Relaxed structures: Pnma Ni2Ge(001) on Fm-3m BaO(100)

3 cells of Ni2Ge(001) on 4 of BaO(100), with [010] along [011]; the film is strained by +3.0% and +2.9% in the plane and −2.3% along its normal. The learned potential PET-MAD placed the film on the substrate, for up to three pairs of terminations. DFT then relaxed up to 6 Å on each side of the interface, with the rest of the substrate held and the rest of the film rigid, and the same atoms of each slab alone.

The interface (28 Ba, 24 Ge, 48 Ni and 28 O atoms), relaxed in r2SCAN+rVV10:
128
Lattice="3.9007 0 0 0 15.6027 0 0 0 44.8" pbc="T T F"
Ba 3.9 -0.001 6.611
Ba 3.9 3.9 6.611
Ba 3.9 7.8 6.611
Ba 3.9 11.701 6.611
O 1.946 1.942 6.749
O 1.946 5.843 6.749
O 1.946 9.743 6.749
O 1.946 13.644 6.749
O 3.893 0.004 9.283
Ba 1.953 1.954 9.341
O 3.893 3.905 9.283
Ba 1.953 5.855 9.341
O 3.893 7.806 9.283
Ba 1.953 9.755 9.341
O 3.893 11.706 9.283
Ba 1.953 13.656 9.341
Ba 0 0 12.121
O 1.95 1.95 12.121
Ba 0 3.901 12.121
O 1.95 5.851 12.121
Ba 0 7.801 12.121
O 1.95 9.752 12.121
Ba 0 11.702 12.121
O 1.95 13.652 12.121
O 0 0 14.879
Ba 1.95 1.95 14.879
O 0 3.901 14.879
Ba 1.95 5.851 14.879
O 0 7.801 14.879
Ba 1.95 9.752 14.879
O 0 11.702 14.879
Ba 1.95 13.652 14.879
Ba 0 0 17.637
O 1.95 1.95 17.637
Ba 0 3.901 17.637
O 1.95 5.851 17.637
Ba 0 7.801 17.637
O 1.95 9.752 17.637
Ba 0 11.702 17.637
O 1.95 13.652 17.637
O 0 3.913 20.289
Ba 1.952 5.887 20.325
O 0.001 7.737 20.347
O 0.001 0.068 20.407
Ba 1.951 1.938 20.355
Ba 1.952 9.775 20.43
O 0.001 11.712 20.418
Ba 1.952 13.648 20.474
Ba 0.003 3.981 22.954
O 1.954 9.584 23.036
Ba 0.003 7.659 23.134
O 1.954 13.693 23.127
Ba 0.002 0.169 23.2
O 1.954 2.167 23.203
O 1.954 5.833 23.229
Ba 0.003 11.697 23.27
Ni 1.954 9.175 24.884
Ni 1.954 2.747 25.06
Ni 1.954 13.706 25.076
Ni 1.954 5.625 25.201
Ni 1.954 0.531 25.931
Ni 1.954 11.261 25.884
Ge 0.004 4.564 26.067
Ge 0.004 9.781 26.144
Ge 0.004 14.796 26.181
Ni 0.004 2.179 26.511
Ni 0.005 7.366 26.456
Ni 0.004 12.522 26.606
Ni 1.955 4.062 27.286
Ni 1.955 8.98 27.333
Ge 1.955 6.633 27.536
Ni 1.955 14.225 27.47
Ge 1.955 1.767 27.819
Ge 1.955 12.009 27.967
Ni 0.004 0.279 28.41
Ni 0.005 5.469 28.406
Ni 0.004 10.583 28.429
Ni 0.004 2.884 29.034
Ni 0.005 8.012 28.996
Ni 0.004 13.226 29.103
Ge 1.955 9.289 29.65
Ge 1.955 4.222 29.662
Ge 1.955 14.643 29.701
Ni 1.955 6.582 29.967
Ni 1.955 1.359 30.074
Ni 1.955 11.601 30.159
Ni 0.004 4.748 30.884
Ni 0.004 9.949 30.884
Ni 0.004 15.15 30.884
Ge 0.005 1.876 31.259
Ge 0.005 7.077 31.259
Ge 0.005 12.278 31.259
Ni 1.955 3.224 31.901
Ni 1.955 8.425 31.901
Ni 1.955 13.626 31.901
Ni 1.955 0.623 32.546
Ni 1.955 5.823 32.546
Ni 1.955 11.024 32.546
Ge 0.005 4.476 33.189
Ge 0.005 9.677 33.189
Ge 0.005 14.878 33.189
Ni 0.004 2.154 33.541
Ni 0.004 7.355 33.541
Ni 0.004 12.556 33.541
Ni 1.954 3.932 34.418
Ni 1.954 9.133 34.418
Ni 1.954 14.334 34.418
Ge 1.956 1.573 34.767
Ge 1.956 6.774 34.767
Ge 1.956 11.974 34.767
Ni 0.007 0.256 35.38
Ni 0.007 5.457 35.38
Ni 0.007 10.658 35.38
Ni 0.005 2.819 35.961
Ni 0.005 8.02 35.961
Ni 0.005 13.221 35.961
Ge 1.954 3.987 36.787
Ge 1.954 9.188 36.787
Ge 1.954 14.388 36.787
Ni 1.953 1.189 37.083
Ni 1.953 6.39 37.083
Ni 1.953 11.591 37.083
Ni 0.004 4.724 37.749
Ni 0.004 9.925 37.749
Ni 0.004 15.126 37.749
Ge 0.003 1.938 38.197
Ge 0.003 7.139 38.197
Ge 0.003 12.34 38.197

The strained slab of Pnma Ni2Ge(001) alone (24 Ge and 48 Ni atoms), relaxed in r2SCAN+rVV10:
72
Lattice="3.9007 0 0 0 15.6027 0 0 0 25.92" pbc="T T F"
Ni 1.955 3.044 6.592
Ni 1.955 8.245 6.59
Ni 1.955 13.446 6.591
Ni 1.955 0.566 6.898
Ni 1.955 5.768 6.897
Ni 1.955 10.968 6.899
Ge 0.005 4.424 7.144
Ge 0.005 9.625 7.143
Ge 0.005 14.826 7.144
Ni 0.005 1.996 7.619
Ni 0.005 7.199 7.62
Ni 0.005 12.4 7.62
Ni 1.955 4.032 8.698
Ni 1.955 9.23 8.698
Ni 1.955 14.432 8.699
Ge 1.955 1.651 8.933
Ge 1.955 6.849 8.933
Ge 1.955 12.051 8.934
Ni 0.004 0.276 9.625
Ni 0.005 5.477 9.626
Ni 0.004 10.677 9.625
Ni 0.004 2.864 10.18
Ni 0.004 8.065 10.181
Ni 0.004 13.265 10.181
Ge 1.954 4.224 10.93
Ge 1.954 9.425 10.929
Ge 1.954 14.627 10.929
Ni 1.955 1.392 11.247
Ni 1.955 6.592 11.247
Ni 1.955 11.793 11.247
Ni 0.004 4.806 12.08
Ni 0.004 10.006 12.08
Ni 0.004 15.207 12.08
Ge 0.004 1.933 12.455
Ge 0.004 7.134 12.455
Ge 0.004 12.335 12.455
Ni 1.954 3.281 13.097
Ni 1.954 8.482 13.097
Ni 1.954 13.683 13.097
Ni 1.955 0.68 13.742
Ni 1.955 5.881 13.742
Ni 1.955 11.082 13.742
Ge 0.004 4.534 14.385
Ge 0.004 9.735 14.385
Ge 0.004 14.935 14.385
Ni 0.004 2.211 14.737
Ni 0.004 7.412 14.737
Ni 0.004 12.613 14.737
Ni 1.954 3.989 15.615
Ni 1.954 9.19 15.615
Ni 1.954 14.391 15.615
Ge 1.955 1.63 15.964
Ge 1.955 6.831 15.964
Ge 1.955 12.032 15.964
Ni 0.006 0.313 16.576
Ni 0.006 5.514 16.576
Ni 0.006 10.715 16.576
Ni 0.005 2.877 17.158
Ni 0.005 8.078 17.158
Ni 0.005 13.278 17.158
Ge 1.954 4.044 17.983
Ge 1.954 9.245 17.983
Ge 1.954 14.446 17.983
Ni 1.953 1.246 18.28
Ni 1.953 6.447 18.28
Ni 1.953 11.648 18.28
Ni 0.004 4.781 18.945
Ni 0.004 9.982 18.945
Ni 0.004 15.183 18.945
Ge 0.003 1.995 19.393
Ge 0.003 7.196 19.393
Ge 0.003 12.397 19.393

The interface (28 Ba, 24 Ge, 48 Ni and 28 O atoms), relaxed in r2SCAN+rVV10:
128
Lattice="3.9007 0 0 0 15.6027 0 0 0 44.8" pbc="T T F"
Ba 3.9 -0.001 6.647
Ba 3.9 3.9 6.647
Ba 3.9 7.8 6.647
Ba 3.9 11.701 6.647
O 1.946 1.942 6.785
O 1.946 5.843 6.785
O 1.946 9.743 6.785
O 1.946 13.644 6.785
O 3.893 0.004 9.319
O 3.893 3.905 9.319
O 3.893 7.806 9.319
O 3.893 11.706 9.319
Ba 1.953 1.954 9.377
Ba 1.953 5.855 9.377
Ba 1.953 9.755 9.377
Ba 1.953 13.656 9.377
Ba 0 0 12.157
O 1.95 1.95 12.157
Ba 0 3.901 12.157
O 1.95 5.851 12.157
Ba 0 7.801 12.157
O 1.95 9.752 12.157
Ba 0 11.702 12.157
O 1.95 13.652 12.157
O 0 0 14.915
Ba 1.95 1.95 14.915
O 0 3.901 14.915
Ba 1.95 5.851 14.915
O 0 7.801 14.915
Ba 1.95 9.752 14.915
O 0 11.702 14.915
Ba 1.95 13.652 14.915
Ba 0 0 17.673
O 1.95 1.95 17.673
Ba 0 3.901 17.673
O 1.95 5.851 17.673
Ba 0 7.801 17.673
O 1.95 9.752 17.673
Ba 0 11.702 17.673
O 1.95 13.652 17.673
O 0.004 15.556 20.331
Ba 1.954 1.969 20.374
O 0.004 3.87 20.406
Ba 1.954 5.872 20.448
Ba 1.953 13.621 20.398
O 0.004 7.824 20.46
Ba 1.955 9.764 20.489
O 0.004 11.776 20.471
Ba 0.007 0.014 23.02
O 1.958 1.719 23.069
O 1.959 5.804 23.087
O 1.957 9.885 23.133
Ba 0.008 3.803 23.162
Ba 0.009 7.767 23.262
Ba 0.007 11.762 23.389
O 1.958 13.617 23.489
Ni 1.959 5.738 25.043
Ni 1.959 9.957 24.995
Ni 1.959 1.237 25.097
Ge 1.959 14.208 25.313
Ge 1.96 3.449 25.727
Ge 1.962 7.915 25.916
Ni 0.009 15.183 26.196
Ni 0.01 4.653 26.438
Ni 0.009 9.721 26.411
Ni 0.009 2.146 26.717
Ni 0.01 12.688 26.659
Ge 1.96 11.349 27.01
Ni 0.012 7.247 27.136
Ge 1.96 0.771 27.391
Ge 1.962 5.784 27.512
Ni 1.96 13.988 27.758
Ni 1.96 9.121 27.887
Ni 1.961 3.483 27.997
Ni 0.01 0.185 28.649
Ni 0.01 10.919 28.571
Ni 0.011 5.25 28.781
Ge 0.011 2.902 29.05
Ge 0.01 13.435 28.99
Ge 0.011 8.536 29.084
Ni 1.962 7.01 29.593
Ni 1.961 1.637 29.7
Ni 1.96 12.157 29.682
Ni 1.962 14.718 30.314
Ni 1.962 4.341 30.367
Ni 1.962 9.585 30.369
Ge 0.011 0.482 30.968
Ge 0.011 5.683 30.968
Ge 0.011 10.883 30.968
Ni 0.012 2.81 31.344
Ni 0.012 8.011 31.344
Ni 0.012 13.212 31.344
Ni 1.961 1.068 32.164
Ni 1.961 6.269 32.164
Ni 1.961 11.47 32.164
Ge 1.962 3.397 32.539
Ge 1.962 8.598 32.539
Ge 1.962 13.799 32.539
Ni 0.011 4.744 33.181
Ni 0.011 9.945 33.181
Ni 0.011 15.146 33.181
Ni 0.015 2.121 33.769
Ni 0.015 7.322 33.769
Ni 0.015 12.523 33.769
Ge 1.966 0.838 34.513
Ge 1.966 6.038 34.513
Ge 1.966 11.239 34.513
Ni 1.963 3.684 34.818
Ni 1.963 8.885 34.818
Ni 1.963 14.086 34.818
Ni 0.015 0.26 35.675
Ni 0.015 5.461 35.675
Ni 0.015 10.662 35.675
Ge 0.013 3.066 35.951
Ge 0.013 8.267 35.951
Ge 0.013 13.468 35.951
Ni 1.966 1.739 36.847
Ni 1.966 6.94 36.847
Ni 1.966 12.141 36.847
Ni 1.967 4.392 37.221
Ni 1.967 9.592 37.221
Ni 1.967 14.793 37.221
Ge 0.019 0.451 38.03
Ge 0.019 5.652 38.03
Ge 0.019 10.852 38.03
Ni 0.02 2.905 38.144
Ni 0.02 8.106 38.144
Ni 0.02 13.307 38.144

The strained slab of Pnma Ni2Ge(001) alone (24 Ge and 48 Ni atoms), relaxed in r2SCAN+rVV10:
72
Lattice="3.9007 0 0 0 15.6027 0 0 0 25.92" pbc="T T F"
Ni 1.969 1.054 6.57
Ni 1.969 6.258 6.571
Ni 1.969 11.449 6.571
Ge 1.968 3.498 6.702
Ge 1.968 8.702 6.701
Ge 1.968 13.897 6.701
Ni 0.018 4.786 7.475
Ni 0.018 9.987 7.476
Ni 0.018 15.187 7.475
Ni 0.018 2.237 7.86
Ni 0.018 7.439 7.86
Ni 0.018 12.638 7.858
Ge 1.967 0.873 8.761
Ge 1.967 6.076 8.761
Ge 1.967 11.28 8.762
Ni 1.967 3.678 9.06
Ni 1.967 8.881 9.059
Ni 1.967 14.077 9.059
Ni 0.017 0.229 9.89
Ni 0.017 5.429 9.89
Ni 0.017 10.631 9.89
Ge 0.017 3.071 10.209
Ge 0.017 8.273 10.209
Ge 0.017 13.474 10.21
Ni 1.967 1.799 10.925
Ni 1.967 7 10.925
Ni 1.967 12.201 10.927
Ni 1.966 4.379 11.544
Ni 1.966 9.581 11.544
Ni 1.966 14.781 11.543
Ge 0.016 0.505 12.178
Ge 0.016 5.705 12.178
Ge 0.016 10.906 12.178
Ni 0.016 2.833 12.554
Ni 0.016 8.034 12.554
Ni 0.016 13.235 12.554
Ni 1.966 1.091 13.374
Ni 1.966 6.292 13.374
Ni 1.966 11.493 13.374
Ge 1.966 3.42 13.749
Ge 1.966 8.621 13.749
Ge 1.966 13.822 13.749
Ni 0.015 4.767 14.391
Ni 0.015 9.968 14.391
Ni 0.015 15.169 14.391
Ni 0.019 2.144 14.978
Ni 0.019 7.345 14.978
Ni 0.019 12.546 14.978
Ge 1.97 0.861 15.723
Ge 1.97 6.061 15.723
Ge 1.97 11.262 15.723
Ni 1.968 3.707 16.028
Ni 1.968 8.908 16.028
Ni 1.968 14.109 16.028
Ni 0.019 0.283 16.885
Ni 0.019 5.484 16.885
Ni 0.019 10.685 16.885
Ge 0.018 3.089 17.161
Ge 0.018 8.29 17.161
Ge 0.018 13.491 17.161
Ni 1.97 1.762 18.057
Ni 1.97 6.963 18.057
Ni 1.97 12.164 18.057
Ni 1.972 4.415 18.431
Ni 1.972 9.616 18.431
Ni 1.972 14.816 18.431
Ge 0.024 0.474 19.24
Ge 0.024 5.675 19.24
Ge 0.024 10.876 19.24
Ni 0.024 2.928 19.353
Ni 0.024 8.129 19.353
Ni 0.024 13.33 19.353

The interface (28 Ba, 24 Ge, 48 Ni and 28 O atoms), relaxed in r2SCAN+rVV10:
128
Lattice="3.9007 0 0 0 15.6027 0 0 0 44.8" pbc="T T F"
Ba 3.9 -0.001 6.569
Ba 3.9 3.9 6.569
Ba 3.9 7.8 6.569
Ba 3.9 11.701 6.569
O 1.946 1.942 6.708
O 1.946 5.843 6.708
O 1.946 9.743 6.708
O 1.946 13.644 6.708
O 3.893 0.004 9.241
O 3.893 3.905 9.241
O 3.893 7.806 9.241
O 3.893 11.706 9.241
Ba 1.953 1.954 9.299
Ba 1.953 5.855 9.299
Ba 1.953 9.755 9.299
Ba 1.953 13.656 9.299
Ba 0 0 12.079
O 1.95 1.95 12.079
Ba 0 3.901 12.079
O 1.95 5.851 12.079
Ba 0 7.801 12.079
O 1.95 9.752 12.079
Ba 0 11.702 12.079
O 1.95 13.652 12.079
O 0 0 14.838
Ba 1.95 1.95 14.838
O 0 3.901 14.838
Ba 1.95 5.851 14.838
O 0 7.801 14.838
Ba 1.95 9.752 14.838
O 0 11.702 14.838
Ba 1.95 13.652 14.838
Ba 0 0 17.596
O 1.95 1.95 17.596
Ba 0 3.901 17.596
O 1.95 5.851 17.596
Ba 0 7.801 17.596
O 1.95 9.752 17.596
Ba 0 11.702 17.596
O 1.95 13.652 17.596
Ba 1.962 5.837 20.225
O 0.002 3.841 20.337
O 0 7.901 20.271
Ba 1.951 9.77 20.342
Ba 1.951 1.966 20.418
O 0.001 11.682 20.421
Ba 1.952 13.612 20.462
O 0.001 15.554 20.505
O 1.949 5.932 22.677
Ba 0.003 7.79 22.983
O 1.951 2.077 23.138
Ba 0.002 4.217 23.158
O 1.952 13.394 23.224
Ba 0.001 0.019 23.263
O 1.952 9.671 23.315
Ba 0.002 11.43 23.36
Ge 1.952 2.171 25.046
Ge 1.952 13.433 25.118
Ni 1.953 9.351 25.328
Ge 1.953 6.915 25.509
Ni 1.951 15.542 25.887
Ni 1.952 4.414 26.005
Ni 0.001 2.715 26.268
Ni 0.002 13.647 26.358
Ni 0.003 7.843 26.478
Ge 0.003 10.25 26.559
Ni 1.954 11.727 26.842
Ge 0.001 0.336 26.928
Ge 0.001 5.087 26.99
Ni 1.951 1.6 27.675
Ni 1.951 6.471 27.744
Ni 1.952 9.186 27.895
Ni 1.951 14.401 28.135
Ni 1.951 4.005 28.459
Ge 0.001 13.014 28.636
Ge 0.001 2.667 28.807
Ge 0.001 7.978 28.773
Ni 0.001 10.662 28.977
Ni 0.001 0.282 29.191
Ni 0.001 5.647 29.223
Ni 1.951 12.5 29.908
Ni 1.951 7.513 30.006
Ni 1.951 2.043 30.082
Ge 1.951 10.176 30.285
Ge 1.951 5.154 30.437
Ge 1.951 15.318 30.355
Ni 0.001 3.666 31.007
Ni 0.001 8.867 31.007
Ni 0.001 14.068 31.007
Ni 0 1.066 31.649
Ni 0 6.267 31.649
Ni 0 11.468 31.649
Ge 1.95 2.413 32.292
Ge 1.95 7.614 32.292
Ge 1.95 12.815 32.292
Ni 1.951 4.742 32.668
Ni 1.951 9.942 32.668
Ni 1.951 15.143 32.668
Ni 0 3 33.488
Ni 0 8.201 33.488
Ni 0 13.402 33.488
Ge 0 0.134 33.839
Ge 0 5.335 33.839
Ge 0 10.536 33.839
Ni 1.948 1.506 34.547
Ni 1.948 6.707 34.547
Ni 1.948 11.908 34.547
Ni 1.95 4.128 35.168
Ni 1.95 9.329 35.168
Ni 1.95 14.529 35.168
Ge 0 2.744 35.787
Ge 0 7.945 35.787
Ge 0 13.146 35.787
Ni 3.899 0.427 36.078
Ni 3.899 5.628 36.078
Ni 3.899 10.829 36.078
Ni 1.952 2.298 37.087
Ni 1.952 7.499 37.087
Ni 1.952 12.7 37.087
Ge 1.952 5.13 37.642
Ge 1.952 10.331 37.642
Ge 1.952 15.531 37.642
Ni 0.001 3.799 37.809
Ni 0.001 9 37.809
Ni 0.001 14.201 37.809
Ni 0 1.309 38.229
Ni 0 6.51 38.229
Ni 0 11.71 38.229

The strained slab of Pnma Ni2Ge(001) alone (24 Ge and 48 Ni atoms), relaxed in r2SCAN+rVV10:
72
Lattice="3.9007 0 0 0 15.6027 0 0 0 26.88" pbc="T T F"
Ge 1.953 7.148 6.948
Ge 1.951 2.315 6.989
Ge 1.95 13.068 7.137
Ni 1.95 15.397 7.418
Ni 1.952 4.671 7.481
Ni 1.953 9.429 7.585
Ni 0.001 3.034 8.208
Ni 0.003 7.944 8.17
Ni 0 13.708 8.192
Ge 0 0.43 8.438
Ge 0.002 10.398 8.43
Ge 0.001 5.397 8.479
Ni 1.952 11.736 9.076
Ni 1.951 1.506 9.298
Ni 1.952 6.6 9.313
Ni 1.95 14.427 9.806
Ni 1.95 4.019 9.891
Ni 1.948 9.181 9.961
Ge 0 13.091 10.417
Ge 0 2.682 10.516
Ge 3.899 7.87 10.506
Ni 3.9 0.29 10.799
Ni 0 5.504 10.827
Ni 3.9 10.743 10.783
Ni 1.95 2.091 11.726
Ni 1.949 7.302 11.729
Ni 1.95 12.546 11.651
Ge 1.95 15.352 12.027
Ge 1.95 4.983 12.058
Ge 1.95 10.231 12.064
Ni 3.9 3.639 12.697
Ni 3.9 8.84 12.697
Ni 3.9 14.041 12.697
Ni 3.899 1.039 13.34
Ni 3.899 6.24 13.34
Ni 3.899 11.441 13.34
Ge 1.949 2.386 13.983
Ge 1.949 7.587 13.983
Ge 1.949 12.788 13.983
Ni 1.949 4.715 14.359
Ni 1.949 9.915 14.359
Ni 1.949 15.116 14.359
Ni 3.899 2.973 15.179
Ni 3.899 8.174 15.179
Ni 3.899 13.374 15.179
Ge 3.899 0.107 15.53
Ge 3.899 5.308 15.53
Ge 3.899 10.509 15.53
Ni 1.947 1.479 16.238
Ni 1.947 6.68 16.238
Ni 1.947 11.881 16.238
Ni 1.948 4.101 16.859
Ni 1.948 9.301 16.859
Ni 1.948 14.502 16.859
Ge 3.899 2.717 17.478
Ge 3.899 7.918 17.478
Ge 3.899 13.119 17.478
Ni 3.897 0.4 17.768
Ni 3.897 5.601 17.768
Ni 3.897 10.801 17.768
Ni 1.95 2.271 18.778
Ni 1.95 7.472 18.778
Ni 1.95 12.673 18.778
Ge 1.95 5.102 19.332
Ge 1.95 10.303 19.332
Ge 1.95 15.504 19.332
Ni 0 3.772 19.5
Ni 0 8.973 19.5
Ni 0 14.174 19.5
Ni 3.899 1.282 19.92
Ni 3.899 6.482 19.92
Ni 3.899 11.683 19.92
